Relaxed point defects in ZnSiN2 (Pna21)

Each is one defect in a periodic cell, named by the atoms that it adds and removes. Nearby atoms may have rearranged, and its site needn't be the most stable one. Unless it was free, the lattice is the bulk crystal's, which may come from another functional.

One interstitial Zn atom (N32Si16Zn17, charge +1, atomic moments summing to 0.8 μB), loosely relaxed in r2SCAN:
65
Lattice="-5.2347 -6.2535 5.022 5.2347 -6.2535 5.022 -5.2347 6.2535 5.022" pbc="T T T"
N 0.588 -2.221 2.002
N -2.035 -0.994 2.07
Si -0.307 -0.815 2.451
N -2.942 -2.634 4.169
N -0.175 -0.653 4.185
Zn -2.093 -0.737 4.324
N -3.264 1.096 4.403
N -3.164 -5.326 4.564
N 2.055 -5.303 4.633
N -0.557 -4.081 4.556
Zn -4.84 -2.411 4.914
Si -4.906 0.825 4.941
Si -4.827 -5.486 5.032
Si 0.368 -5.476 5.04
Si -2.232 -3.932 5.034
Si 3.014 -3.9 5.043
Zn 0.449 -2.366 5.036
Si -2.242 2.366 4.995
Zn -4.772 3.871 5.003
Zn -3.403 -0.746 6.054
N -4.92 0.591 6.726
N -2.314 2.501 6.739
N 0.266 -5.65 6.759
N -4.926 -5.638 6.755
N -2.33 -3.757 6.781
N 2.938 -3.716 6.761
N 0.552 -8.449 7.045
N -7.288 -0.952 7.049
N -2.057 -7.221 7.05
N -4.648 -2.179 7.105
N 0.567 -2.189 7.067
Zn 2.15 -5.435 7.413
N -2.068 -0.989 7.424
Si 2.22 -8.683 7.484
Si -2.984 -8.611 7.525
Si -0.393 -7.053 7.519
Zn -3.041 -5.502 7.544
Zn -5.672 -3.939 7.537
Zn -0.434 -3.908 7.518
Zn -5.665 2.343 7.548
Si -5.649 -0.788 7.565
Si -0.366 -0.805 7.591
Si -2.985 -2.451 7.697
Zn -2.998 0.932 7.706
N -0.328 -6.867 9.247
N -2.899 -8.787 9.257
N -8.111 -2.469 9.27
N -5.524 -0.611 9.276
N -0.235 -0.642 9.32
N -2.972 -2.58 9.397
N -0.567 -10.369 9.555
N -3.183 -5.341 9.578
N -5.811 -4.12 9.562
N -0.61 -4.057 9.55
Zn -2.196 -7.057 10.04
Si -4.85 -5.502 10.049
Zn -2.157 -0.81 10.01
Si -2.255 -3.97 10.083
Zn -4.862 -2.369 10.052
Zn -7.418 -0.772 10.056
N -4.967 -5.676 11.782
N -2.305 -3.822 11.796
Zn -5.663 -3.936 12.532
Si -2.994 -8.591 12.565
Zn -3.073 -5.507 12.581

One interstitial Si atom (N32Si17Zn16, charge +4), loosely relaxed in r2SCAN:
65
Lattice="-5.2347 -6.2535 5.022 5.2347 -6.2535 5.022 -5.2347 6.2535 5.022" pbc="T T T"
N 0.588 -2.205 2.085
N -2.057 -0.977 2.118
Si -0.372 -0.841 2.568
N -3.019 -2.578 4.33
N -0.275 -0.657 4.294
N -3.09 -5.375 4.542
N -0.469 -4.037 4.525
N 2.175 -5.295 4.571
N -3.171 0.941 4.56
Si 0.479 -5.439 4.979
Si -2.106 -4.009 4.952
Si -4.834 0.803 5.041
Si -2.254 2.339 5.024
Si -4.726 -5.603 5.093
Zn 0.509 -2.328 5.051
Zn -2.158 -0.752 5.056
Zn -4.765 3.914 5.07
Si 3.045 -3.936 5.165
Si -4.171 -3.004 5.642
N -2.71 -3.695 6.594
N 0.32 -5.522 6.706
N -4.927 -5.711 6.814
N -4.915 0.634 6.763
N -2.32 2.509 6.762
N 2.921 -3.755 6.852
N -2.051 -7.176 7.03
N -4.633 -2.138 7.047
N 0.521 -8.359 7.095
N 0.596 -2.169 7.067
N -7.263 -0.955 7.069
N -2.008 -0.94 7.086
Si -0.403 -6.852 7.442
Si -2.977 -8.593 7.522
Si -5.616 -0.728 7.523
Zn -3.023 0.799 7.548
Zn -5.66 2.353 7.491
Si 2.202 -8.594 7.561
Zn -3.062 -5.501 7.575
Zn 2.201 -5.508 7.578
Zn -0.212 -3.873 7.649
Si -2.937 -2.259 7.646
Si -0.343 -0.777 7.562
Zn -5.738 -4.059 7.658
Zn -0.584 -8.618 8.964
N -0.34 -6.738 9.191
N -5.441 -0.591 9.248
N -2.693 -8.776 9.275
N -8.128 -2.505 9.296
N -2.878 -2.485 9.324
N -0.268 -0.608 9.292
N -3.173 -5.265 9.566
N -5.78 -4.086 9.645
N -0.551 -4.041 9.601
N -0.29 -10.238 9.944
Si -4.82 -5.51 10.049
Zn -4.782 -2.322 10.002
Zn -7.326 -0.831 10.026
Zn -2.207 -6.914 10.116
Si -2.222 -3.894 10.088
Zn -2.12 -0.781 10.122
N -4.883 -5.671 11.785
N -2.356 -3.736 11.827
Zn -5.621 -3.928 12.094
Si -2.971 -8.581 12.599
Zn -3.028 -5.491 12.559

One interstitial Si atom (N32Si17Zn16, charge +3, atomic moments summing to 0.7 μB), loosely relaxed in r2SCAN:
65
Lattice="-5.2347 -6.2535 5.022 5.2347 -6.2535 5.022 -5.2347 6.2535 5.022" pbc="T T T"
N 0.574 -2.204 2.074
N -2.046 -0.98 2.136
Si -0.359 -0.823 2.575
N -0.262 -0.64 4.305
N -3 -2.597 4.399
N 2.161 -5.329 4.524
N -0.495 -4.059 4.504
N -3.087 -5.36 4.601
N -3.159 0.944 4.557
Si 0.473 -5.452 4.941
Si -4.835 0.866 5.02
Si -2.217 2.334 5.031
Si -4.732 -5.595 5.101
Si -2.116 -4.003 5.09
Si 3.033 -3.984 5.113
Zn 0.477 -2.348 5.061
Zn -2.141 -0.744 5.075
Zn -4.744 3.925 5.055
Si -4.515 -2.678 5.314
N 0.374 -5.532 6.658
N -4.904 0.591 6.736
N -4.898 -5.696 6.82
N -2.265 -3.786 6.807
N 2.963 -3.769 6.808
N -2.298 2.486 6.77
N -2.038 -7.217 7.015
N -4.56 -2.256 7.008
N 0.534 -8.366 7.133
N 0.623 -2.181 7.069
N -7.233 -0.983 7.082
N -1.994 -0.974 7.088
Si -0.372 -6.839 7.385
Si -3.003 -8.619 7.489
Si -5.565 -0.789 7.508
Zn -3.008 0.748 7.516
Zn -5.664 2.331 7.502
Si 2.212 -8.599 7.595
Zn -3.015 -5.505 7.59
Zn 2.208 -5.493 7.566
Zn -5.671 -4.025 7.627
Zn -0.364 -3.881 7.59
Si -2.869 -2.372 7.608
Si -0.325 -0.802 7.568
Zn -0.901 -8.387 8.998
N -0.437 -6.535 9.094
N -5.427 -0.631 9.23
N -2.796 -8.804 9.266
N -8.107 -2.524 9.288
N -2.888 -2.482 9.324
N -0.25 -0.628 9.3
N -3.185 -5.235 9.589
N -5.77 -4.079 9.621
N -0.539 -3.976 9.637
N -0.381 -10.345 9.749
Zn -7.324 -0.834 10.001
Si -4.831 -5.478 10.077
Si -2.216 -3.865 10.105
Zn -4.771 -2.351 10.056
Zn -2.121 -0.799 10.112
Zn -2.276 -6.832 10.201
N -4.881 -5.664 11.813
N -2.355 -3.74 11.851
Zn -5.621 -3.966 12.388
Si -2.959 -8.621 12.587
Zn -3.012 -5.488 12.617

N in place of one Zn atom (N33Si16Zn15, charge +1), loosely relaxed in r2SCAN:
64
Lattice="-5.2347 -6.2535 5.022 5.2347 -6.2535 5.022 -5.2347 6.2535 5.022" pbc="T T T"
N 0.554 -2.179 2.043
N -2.072 -0.937 2.069
Si -0.381 -0.787 2.517
N -3.2 -2.507 4.325
N -0.306 -0.622 4.256
N -3.208 -5.3 4.54
N 2.023 -5.281 4.542
N -0.617 -4.038 4.541
N -3.179 0.97 4.532
N -4.313 -2.331 4.814
Si -4.888 -5.487 5.025
Si 0.361 -5.453 5.013
Si 3.015 -3.903 5.012
Zn 0.465 -2.332 5.029
Si -4.842 0.789 5.029
Si -2.224 2.365 5.015
Zn -4.782 3.893 5.026
Si -2.22 -4.05 5.137
Zn -2.099 -0.58 5.122
N 0.274 -5.616 6.739
N 2.917 -3.738 6.748
N -2.333 2.522 6.746
N -4.955 -5.648 6.762
N -2.335 -3.751 6.804
N -4.941 0.627 6.758
N 0.519 -8.422 7.007
N -7.283 -0.946 7.045
N -2.069 -7.193 7.05
N 0.572 -2.183 7.053
N -2.047 -0.954 7.073
N -4.646 -2.17 7.171
Si 2.177 -8.555 7.329
Si -3.002 -8.596 7.534
Si -0.398 -7.017 7.508
Zn 2.159 -5.433 7.516
Zn -5.653 -3.878 7.469
Si -5.613 -0.776 7.519
Si -0.364 -0.794 7.547
Zn -3.063 0.806 7.546
Zn -5.669 2.354 7.52
Zn -3.084 -5.502 7.567
Zn -0.415 -3.897 7.555
Si -2.995 -2.337 7.576
N -0.268 -6.823 9.221
N -2.909 -8.764 9.264
N -8.138 -2.506 9.257
N -2.884 -2.505 9.308
N -0.28 -0.657 9.281
N -5.556 -0.583 9.261
N -0.612 -10.436 9.51
N -3.17 -5.32 9.587
N -5.796 -4.087 9.553
N -0.562 -4.08 9.582
Zn -2.096 -7.086 10.036
Si -2.231 -3.926 10.048
Zn -4.827 -2.346 9.964
Zn -7.419 -0.799 10.035
Zn -2.181 -0.737 10.006
Si -4.842 -5.464 10.052
N -4.95 -5.644 11.782
N -2.343 -3.74 11.803
Si -2.986 -8.595 12.544
Zn -3.065 -5.501 12.537
Zn -5.695 -3.913 12.57

N in place of one Zn atom (N33Si16Zn15, charge +3), loosely relaxed in r2SCAN:
64
Lattice="-5.2347 -6.2535 5.022 5.2347 -6.2535 5.022 -5.2347 6.2535 5.022" pbc="T T T"
N 0.567 -2.197 2.026
N -2.079 -0.957 2.088
Si -0.377 -0.822 2.512
N -0.272 -0.638 4.249
N -3.242 -2.371 4.415
N -3.221 -5.306 4.537
N -3.159 0.986 4.537
N 2.004 -5.294 4.573
N -0.668 -4.058 4.56
Si -4.908 -5.488 5.014
Si 0.339 -5.476 5.007
Si 3.014 -3.921 5.019
Zn 0.436 -2.373 5.039
Si -2.213 2.384 5.037
Zn -4.782 3.889 5.016
Si -2.318 -3.97 5.098
N -4.38 -1.823 5.09
Zn -2.059 -0.602 5.058
Si -4.778 0.861 5.09
N -4.485 -1.895 6.448
N -4.935 -5.685 6.755
N 0.262 -5.685 6.769
N -2.347 -3.781 6.787
N 2.911 -3.737 6.764
N -4.926 0.719 6.787
N -2.312 2.513 6.759
N 0.526 -8.486 6.991
N -7.296 -0.946 7.017
N -2.02 -0.917 7.038
N -2.035 -7.208 7.138
N 0.569 -2.2 7.064
Si -5.677 -0.651 7.447
Si 2.156 -8.562 7.462
Si -0.356 -7.122 7.494
Zn 2.143 -5.466 7.506
Zn -0.414 -3.925 7.521
Si -2.877 -2.33 7.472
Si -3.002 -8.623 7.552
Zn -3.078 -5.507 7.558
Zn -5.839 -4.167 7.567
Si -0.344 -0.79 7.552
Zn -3.018 0.817 7.589
Zn -5.702 2.41 7.56
N -2.947 -2.516 9.193
N -5.514 -0.64 9.173
N -2.921 -8.781 9.281
N -8.123 -2.485 9.278
N -0.303 -0.673 9.286
N 0.03 -7.121 9.434
N -0.615 -10.415 9.545
N -0.592 -4.161 9.541
N -5.781 -4.092 9.545
N -3.163 -5.334 9.584
Si -2.259 -3.918 10.034
Zn -4.825 -2.366 9.97
Zn -2.202 -0.767 10.025
Zn -2.269 -7.091 10.05
Si -4.833 -5.487 10.062
Zn -7.417 -0.775 10.053
N -4.932 -5.648 11.785
N -2.35 -3.709 11.797
Si -2.995 -8.598 12.567
Zn -3.078 -5.454 12.553
Zn -5.69 -3.948 12.611

N in place of one Zn atom (N33Si16Zn15, charge -1, atomic moments summing to 1.4 μB), loosely relaxed in r2SCAN:
64
Lattice="-5.2347 -6.2535 5.022 5.2347 -6.2535 5.022 -5.2347 6.2535 5.022" pbc="T T T"
N 0.566 -2.176 2.03
N -2.042 -0.926 1.988
Si -0.379 -0.778 2.499
N -2.713 -2.49 4.164
N -0.283 -0.599 4.229
N -3.188 -5.289 4.526
N 2.015 -5.317 4.523
N -0.562 -4.099 4.544
N -3.188 0.961 4.533
Si -4.872 -5.469 4.985
Si 0.371 -5.473 5.019
Si -2.25 -3.877 4.989
Si 3.007 -3.935 4.979
Zn 0.431 -2.35 4.979
Zn -2.234 -0.795 4.989
Si -4.876 0.796 4.99
Si -2.236 2.344 5.012
Zn -4.776 3.906 5.019
N -4.75 -2.303 5.779
N -4.931 -5.641 6.735
N 0.289 -5.635 6.736
N -2.335 -3.733 6.746
N 2.907 -3.743 6.728
N -4.954 0.622 6.744
N -2.33 2.513 6.738
N -2.056 -7.212 7.023
N 0.571 -2.181 7.021
N -7.295 -0.944 7.043
N -2.045 -0.944 7.049
N 0.577 -8.415 7.052
N -4.669 -2.164 7.153
Si -2.993 -8.598 7.521
Si 2.255 -8.581 7.536
Si -0.383 -7.026 7.547
Zn -3.043 -5.484 7.52
Zn 2.165 -5.481 7.507
Zn -5.732 -3.99 7.526
Zn -0.427 -3.917 7.52
Si -0.362 -0.785 7.518
Zn -3.054 0.792 7.518
Zn -5.695 2.37 7.535
Si -2.916 -2.345 7.568
Si -5.668 -0.707 7.562
N -2.911 -8.776 9.25
N -0.375 -6.715 9.191
N -8.126 -2.514 9.243
N -0.246 -0.668 9.25
N -2.904 -2.499 9.276
N -5.542 -0.622 9.274
N -0.667 -10.503 9.475
N -3.178 -5.292 9.553
N -5.796 -4.072 9.554
N -0.554 -4.018 9.571
Zn -2.113 -7.076 10.012
Si -4.844 -5.47 10.032
Si -2.229 -3.907 10.037
Zn -7.44 -0.767 10.033
Zn -2.152 -0.745 10.015
Zn -4.8 -2.348 10.064
N -4.948 -5.637 11.761
N -2.335 -3.739 11.755
Si -2.998 -8.602 12.532
Zn -3.079 -5.445 12.533
Zn -5.648 -3.867 12.596

N in place of one Zn atom (N33Si16Zn15, charge -3), loosely relaxed in r2SCAN:
64
Lattice="-5.2347 -6.2535 5.022 5.2347 -6.2535 5.022 -5.2347 6.2535 5.022" pbc="T T T"
N 0.558 -2.166 2.035
N -2.05 -0.955 2.013
Si -0.391 -0.783 2.525
N -2.716 -2.555 4.159
N -0.291 -0.622 4.248
N -3.175 0.963 4.519
N -3.18 -5.305 4.551
N 2.049 -5.327 4.561
N -0.544 -4.09 4.612
Si -4.861 -5.47 5.003
Si 0.366 -5.518 4.988
Si -2.235 -3.901 5.026
Si 3.021 -3.936 4.998
Zn 0.401 -2.355 5.014
Si -2.227 2.332 5.002
Zn -4.788 3.865 5.018
Zn -2.458 -0.866 5.064
Si -4.812 0.684 5.12
N -4.915 -1.103 5.327
N -4.943 -5.657 6.746
N 0.294 -5.683 6.735
N 2.9 -3.76 6.738
N -2.317 2.506 6.736
N -2.293 -3.767 6.778
N -4.918 0.795 6.882
N 0.583 -8.452 7.025
N -2.071 -7.23 6.998
N 0.566 -2.199 7.052
N -2.052 -0.974 7.08
Si -5.526 -0.844 7.184
N -4.623 -2.286 7.441
Si -3.006 -8.617 7.507
Si 2.251 -8.623 7.539
Si -0.389 -7.088 7.48
Zn -3.054 -5.489 7.513
Zn 2.165 -5.495 7.521
Zn -5.663 -3.914 7.456
Si -0.374 -0.801 7.53
Zn -0.414 -3.97 7.567
Si -2.967 -2.389 7.598
Zn -3.04 0.782 7.561
Zn -5.702 2.397 7.624
N -2.934 -8.808 9.236
N -0.512 -6.748 9.163
N -8.128 -2.521 9.241
N -5.562 -0.587 9.197
N -2.76 -2.518 9.328
N -0.236 -0.663 9.262
N -0.622 -10.45 9.519
N -3.205 -5.282 9.555
N -5.808 -4.102 9.564
N -0.514 -4.114 9.611
Zn -4.776 -2.316 9.841
Zn -2.28 -7.064 9.993
Si -4.876 -5.479 10.041
Zn -7.372 -0.781 9.969
Zn -2.139 -0.764 10.039
Si -2.183 -3.94 10.069
N -4.941 -5.655 11.778
N -2.323 -3.78 11.782
N -2.071 -7.216 12.012
Si -2.984 -8.603 12.528
Zn -3.028 -5.499 12.56
Zn -5.639 -3.885 12.594

N in place of one Zn atom (N33Si16Zn15, charge -5), loosely relaxed in r2SCAN:
64
Lattice="-5.2347 -6.2535 5.022 5.2347 -6.2535 5.022 -5.2347 6.2535 5.022" pbc="T T T"
N 0.549 -2.166 2.033
Si -0.396 -0.744 2.473
N -2.321 -2.453 3.9
N -0.267 -0.573 4.194
N 1.938 -5.321 4.523
N -3.242 -5.248 4.487
N -3.188 0.938 4.561
N -0.576 -4.016 4.669
Si -4.895 -5.483 4.948
Si 2.928 -3.957 4.948
Zn 0.359 -2.318 4.995
Zn -2.324 -0.865 4.997
Si -2.216 2.323 5.033
Zn -4.794 3.882 5.033
Si 0.294 -5.402 5.11
Si -2.495 -3.708 5.119
Si -4.867 0.735 5.056
N -3.868 -2.828 5.751
N -4.918 -5.651 6.685
N 2.929 -3.719 6.689
Zn -5.448 -3.552 6.7
N 0.375 -5.662 6.82
N -4.985 0.613 6.801
N -2.385 2.5 6.767
N 3.204 -7.124 6.881
N -2.094 -3.873 6.91
N 0.591 -8.424 7.025
N 0.601 -2.182 7.043
N -2.058 -0.975 7.024
N -2.046 -7.239 7.069
N -7.322 -0.915 7.074
Si -3.147 -2.457 7.329
Si 2.306 -8.555 7.409
Si -3.021 -8.6 7.534
Zn -3.058 -5.468 7.519
Zn 2.259 -5.454 7.528
Si -0.394 -0.82 7.503
Zn -3.084 0.727 7.519
Si -0.351 -7.048 7.575
Zn -0.326 -3.935 7.603
Si -5.696 -0.702 7.704
Zn -5.779 2.403 7.68
N -4.812 -2.086 7.834
N -0.351 -6.793 9.247
N -2.788 -2.536 9.221
N -0.25 -0.695 9.23
N -2.944 -8.768 9.257
N -8.129 -2.535 9.257
N -0.755 -10.549 9.418
N -5.757 -0.422 9.416
N -3.172 -5.326 9.559
N -0.496 -4.081 9.624
N -5.818 -4.106 9.689
Zn -4.788 -2.348 9.841
Zn -2.204 -0.784 9.898
Zn -2.12 -7.079 10.047
Si -4.859 -5.459 10.024
Si -2.202 -3.92 9.978
Zn -7.546 -0.711 10.09
N -2.339 -3.761 11.682
N -4.94 -5.678 11.765
Si -2.972 -8.596 12.543
Zn -3.08 -5.422 12.541
Zn -5.65 -3.877 12.521

N in place of one Zn atom (N33Si16Zn15, charge +2, atomic moments summing to 0.7 μB), loosely relaxed in r2SCAN:
64
Lattice="-5.2347 -6.2535 5.022 5.2347 -6.2535 5.022 -5.2347 6.2535 5.022" pbc="T T T"
N 0.57 -2.188 2.035
N -2.073 -0.961 2.04
Si -0.389 -0.803 2.507
N -3.224 -2.462 4.142
N -0.312 -0.634 4.252
N -3.235 -5.278 4.542
N -0.666 -4.024 4.539
N -3.148 0.991 4.549
N 1.989 -5.275 4.554
N -4.138 -1.708 4.779
Si -4.919 -5.466 5.024
Si 0.329 -5.427 5.023
Si 3.009 -3.911 5.03
Zn 0.418 -2.359 5.032
Si -2.212 2.388 5.035
Zn -4.795 3.882 5.021
Si -2.322 -3.928 5.061
Zn -2.087 -0.593 5.122
Si -4.773 0.787 5.074
N -4.953 -5.662 6.763
N 0.278 -5.639 6.756
N -2.382 -3.715 6.754
N 2.892 -3.743 6.768
N -4.938 0.589 6.765
N -2.325 2.52 6.765
N 0.546 -8.495 6.888
N -2.016 -7.193 7.141
N 0.555 -2.198 7.066
N -7.306 -0.945 7.052
N -2.053 -0.939 7.078
Si 2.189 -8.602 7.334
N -4.697 -2.191 7.336
Si -0.311 -7.111 7.403
Zn -3.082 -5.483 7.526
Zn 2.18 -5.459 7.516
Zn -5.701 -3.946 7.481
Zn -0.446 -3.914 7.515
Zn -5.664 2.357 7.526
Si -2.992 -8.603 7.555
Si -2.958 -2.327 7.579
Si -0.368 -0.794 7.556
Si -5.673 -0.739 7.566
Zn -3.044 0.807 7.574
N 0.234 -7.121 9.195
N -2.92 -8.762 9.287
N -8.137 -2.481 9.287
N -2.851 -2.533 9.29
N -0.291 -0.662 9.287
N -5.589 -0.575 9.285
N -0.623 -10.397 9.549
N -0.574 -4.216 9.532
N -5.8 -4.09 9.545
N -3.188 -5.34 9.563
Zn -4.814 -2.366 9.903
Si -4.869 -5.469 10.048
Si -2.225 -3.97 10.041
Zn -2.192 -0.733 10.016
Zn -2.366 -7.082 10.113
Zn -7.46 -0.752 10.071
N -4.956 -5.653 11.777
N -2.31 -3.774 11.776
Si -3.008 -8.61 12.573
Zn -3.098 -5.475 12.564
Zn -5.69 -3.929 12.606

N in place of one Zn atom (N33Si16Zn15, charge +4, atomic moments summing to 0.7 μB), loosely relaxed in r2SCAN:
64
Lattice="-5.2347 -6.2535 5.022 5.2347 -6.2535 5.022 -5.2347 6.2535 5.022" pbc="T T T"
N 0.569 -2.191 2.024
N -2.077 -0.95 2.087
Si -0.377 -0.824 2.52
N -0.269 -0.635 4.252
N -3.252 -2.381 4.407
N -3.207 -5.296 4.539
N -3.16 0.99 4.536
N 2.001 -5.315 4.562
N -0.656 -4.051 4.56
Si 0.33 -5.479 5.007
Si 2.925 -3.93 5.037
Zn 0.43 -2.363 5.042
Si -2.216 2.388 5.038
Zn -4.781 3.873 5.022
Si -4.842 -5.552 5.052
Si -2.299 -3.962 5.104
N -4.357 -1.79 5.086
Zn -2.055 -0.587 5.055
Si -4.78 0.874 5.091
N -4.489 -1.899 6.435
N -4.927 -5.678 6.77
N 0.268 -5.68 6.767
N -2.343 -3.778 6.79
N 2.923 -3.732 6.762
N -4.93 0.718 6.785
N -2.311 2.513 6.764
N 0.526 -8.487 6.998
N -7.297 -0.946 7.017
N -2.023 -0.911 7.033
N -2.033 -7.202 7.143
N 0.568 -2.197 7.07
Si -5.682 -0.647 7.449
Si -3 -8.617 7.547
Si 2.162 -8.56 7.46
Si -0.352 -7.114 7.491
Zn 2.14 -5.469 7.516
Zn -0.413 -3.925 7.523
Si -2.871 -2.329 7.476
Si -0.348 -0.787 7.532
Zn -3.06 -5.499 7.572
Zn -5.841 -4.17 7.59
Zn -3.03 0.812 7.571
Zn -5.701 2.413 7.56
N -2.95 -2.514 9.195
N -5.518 -0.639 9.175
N -2.909 -8.776 9.28
N -8.13 -2.479 9.281
N -0.318 -0.649 9.277
N 0.036 -7.114 9.431
N -0.684 -10.555 9.486
N -0.591 -4.144 9.543
N -3.158 -5.329 9.587
N -5.782 -4.088 9.553
Si -2.259 -3.912 10.039
Zn -4.825 -2.362 9.968
Zn -2.223 -0.791 10.04
Zn -2.274 -7.08 10.057
Si -4.827 -5.482 10.059
Zn -7.402 -0.783 10.062
N -4.929 -5.642 11.785
N -2.348 -3.708 11.802
Zn -3.069 -5.453 12.547
Si -2.996 -8.59 12.571
Zn -5.678 -3.935 12.552

N in place of one Zn atom (N33Si16Zn15, charge -2, atomic moments summing to 0.7 μB), loosely relaxed in r2SCAN:
64
Lattice="-5.2347 -6.2535 5.022 5.2347 -6.2535 5.022 -5.2347 6.2535 5.022" pbc="T T T"
N 0.566 -2.205 2.034
N -2.052 -0.94 1.992
Si -0.383 -0.816 2.495
N -2.792 -2.467 4.181
N -0.28 -0.605 4.225
N -3.19 -5.268 4.535
N 1.989 -5.314 4.516
N -3.175 0.97 4.537
N -0.585 -4.069 4.56
Si -4.875 -5.454 4.991
Si 0.346 -5.46 5.018
Si 2.999 -3.937 4.979
Si -2.287 -3.842 5.01
Zn 0.435 -2.346 4.994
Zn -2.232 -0.789 5.007
Si -4.863 0.809 4.993
Si -2.22 2.355 4.998
Zn -4.763 3.901 5.015
N -5.105 -2.855 6.251
N -4.922 -5.731 6.718
N 0.263 -5.635 6.737
N 2.795 -3.797 6.72
N -4.963 0.734 6.745
N -2.307 2.528 6.72
N -2.306 -3.702 6.759
N 0.562 -8.404 7.016
N -2.066 -7.203 7.036
N 0.594 -2.153 7.021
N -7.27 -0.941 7.043
N -4.496 -1.892 7.061
N -1.973 -0.893 7.052
Si -2.991 -8.6 7.517
Si 2.228 -8.58 7.536
Zn 2.131 -5.509 7.521
Zn -3.063 -5.445 7.504
Zn -5.813 -4.13 7.494
Zn -0.415 -3.892 7.511
Si -2.891 -2.284 7.537
Si -0.316 -0.751 7.523
Si -5.618 -0.664 7.51
Zn -3.039 0.812 7.517
Si -0.39 -7.024 7.554
Zn -5.711 2.39 7.558
N -2.914 -8.775 9.245
N -0.311 -6.753 9.215
N -8.11 -2.506 9.234
N -2.877 -2.482 9.264
N -0.217 -0.676 9.254
N -5.563 -0.59 9.251
N -0.715 -10.565 9.401
N -3.154 -5.289 9.539
N -5.783 -4.078 9.521
N -0.546 -4.019 9.55
Zn -2.044 -7.128 10.029
Si -4.815 -5.472 10.016
Si -2.219 -3.894 10.025
Zn -4.786 -2.321 9.995
Zn -7.439 -0.751 10.029
Zn -2.142 -0.731 10.005
N -4.899 -5.614 11.746
N -2.339 -3.725 11.751
Si -2.975 -8.606 12.519
Zn -3.038 -5.447 12.541
Zn -5.636 -3.862 12.562

N in place of one Zn atom (N33Si16Zn15, charge -4, atomic moments summing to 0.8 μB), loosely relaxed in r2SCAN:
64
Lattice="-5.2347 -6.2535 5.022 5.2347 -6.2535 5.022 -5.2347 6.2535 5.022" pbc="T T T"
N 0.545 -2.158 2.035
Si -0.391 -0.732 2.478
N -2.455 -2.434 3.982
N -0.263 -0.575 4.205
N -3.234 -5.259 4.501
N 1.938 -5.315 4.518
N -0.614 -4.033 4.644
N -3.192 0.949 4.555
Si -4.891 -5.501 4.944
Si 2.923 -3.953 4.95
Zn 0.365 -2.334 4.992
Zn -2.253 -0.797 4.996
Si -4.868 0.733 5.043
Si -2.216 2.33 5.031
Zn -4.789 3.878 5.035
Si 0.292 -5.416 5.089
Si -2.463 -3.752 5.129
N -3.858 -2.754 5.699
N -4.919 -5.632 6.688
N 2.91 -3.726 6.689
Zn -5.481 -3.596 6.671
N 0.349 -5.653 6.802
N -4.975 0.592 6.791
N -2.381 2.503 6.767
N 3.202 -7.131 6.92
N -2.146 -3.862 6.913
N 0.585 -8.422 7.021
N 0.59 -2.189 7.038
N -2.043 -0.956 7.025
N -2.052 -7.231 7.062
N -7.316 -0.927 7.069
Si 2.281 -8.552 7.433
Si -3.084 -2.402 7.365
Si -3.021 -8.597 7.531
Zn -3.058 -5.487 7.547
Zn 2.235 -5.45 7.528
Si -0.38 -0.815 7.51
Zn -3.08 0.742 7.517
Si -0.358 -7.048 7.566
Zn -0.35 -3.936 7.602
Zn -5.751 2.37 7.64
Si -5.681 -0.74 7.665
N -4.794 -2.157 7.756
N -0.354 -6.796 9.239
N -2.785 -2.513 9.231
N -0.253 -0.699 9.236
N -2.948 -8.767 9.255
N -8.132 -2.53 9.255
N -5.706 -0.476 9.382
N -0.739 -10.536 9.451
N -3.17 -5.311 9.574
N -0.504 -4.079 9.625
N -5.817 -4.106 9.685
Zn -4.787 -2.365 9.83
Zn -2.199 -0.77 9.931
Zn -2.124 -7.076 10.043
Si -4.855 -5.451 10.037
Si -2.202 -3.905 9.997
Zn -7.52 -0.729 10.076
N -2.327 -3.742 11.712
N -4.932 -5.67 11.779
Si -2.98 -8.601 12.542
Zn -3.067 -5.425 12.544
Zn -5.653 -3.872 12.537

N in place of one Si atom (N33Si15Zn16, charge +3), loosely relaxed in r2SCAN:
64
Lattice="-5.2347 -6.2535 5.022 5.2347 -6.2535 5.022 -5.2347 6.2535 5.022" pbc="T T T"
N 0.579 -2.183 2.027
N -2.095 -0.969 2.03
Si -0.426 -0.854 2.459
N -0.265 -0.588 4.171
N -2.903 -2.521 4.25
N -2.74 -5.355 4.419
N -0.48 -4.023 4.547
N 2.04 -5.348 4.555
N -3.178 0.939 4.561
Si -2.143 -3.851 5.03
Zn -4.743 -2.352 5.044
Zn 0.495 -2.267 5.039
Zn -2.165 -0.76 5.009
Si -4.852 0.774 5.033
Si -2.234 2.332 5.029
Zn -4.778 3.895 5.041
Si 0.374 -5.476 5.055
Si 2.925 -3.957 5.078
N -5.187 -5.631 6.46
N -2.337 -3.735 6.745
N 0.264 -5.642 6.776
N 2.868 -3.751 6.785
N -4.957 0.619 6.769
N -2.303 2.494 6.768
N -4.674 -2.179 7.049
N 0.536 -8.46 7.078
N -2.068 -7.212 7.069
N 0.538 -2.128 7.145
N -7.298 -0.962 7.051
N -2.042 -0.927 7.086
Si -2.984 -8.621 7.531
Si 2.212 -8.631 7.534
Zn -2.94 -5.464 7.509
Zn -5.691 -3.878 7.497
Si -3.001 -2.334 7.535
Si -5.625 -0.78 7.52
Si -0.389 -0.705 7.525
Zn -3.083 0.793 7.524
Zn -5.669 2.347 7.513
Si -0.386 -7.05 7.556
Zn 2.146 -5.484 7.571
Zn -0.427 -3.9 7.554
N -2.854 -8.802 9.274
N -0.287 -6.897 9.29
N -8.146 -2.508 9.297
N -2.914 -2.52 9.263
N -5.52 -0.629 9.276
N -0.276 -0.445 9.405
N -3.169 -5.305 9.521
N -5.798 -4.08 9.529
N -0.574 -10.597 9.623
N -0.554 -4.071 9.574
Zn -2.17 -7.033 10.043
Si -4.833 -5.452 9.995
Si -2.227 -3.916 10.041
Zn -4.821 -2.375 10.047
Zn -7.394 -0.827 10.069
Zn -2.372 -0.837 10.093
N -0.212 -11.827 10.155
N -4.903 -5.615 11.756
N -2.329 -3.752 11.771
Zn -3.045 -5.478 12.546
Si -3.007 -8.589 12.59
Zn -5.662 -3.937 12.557
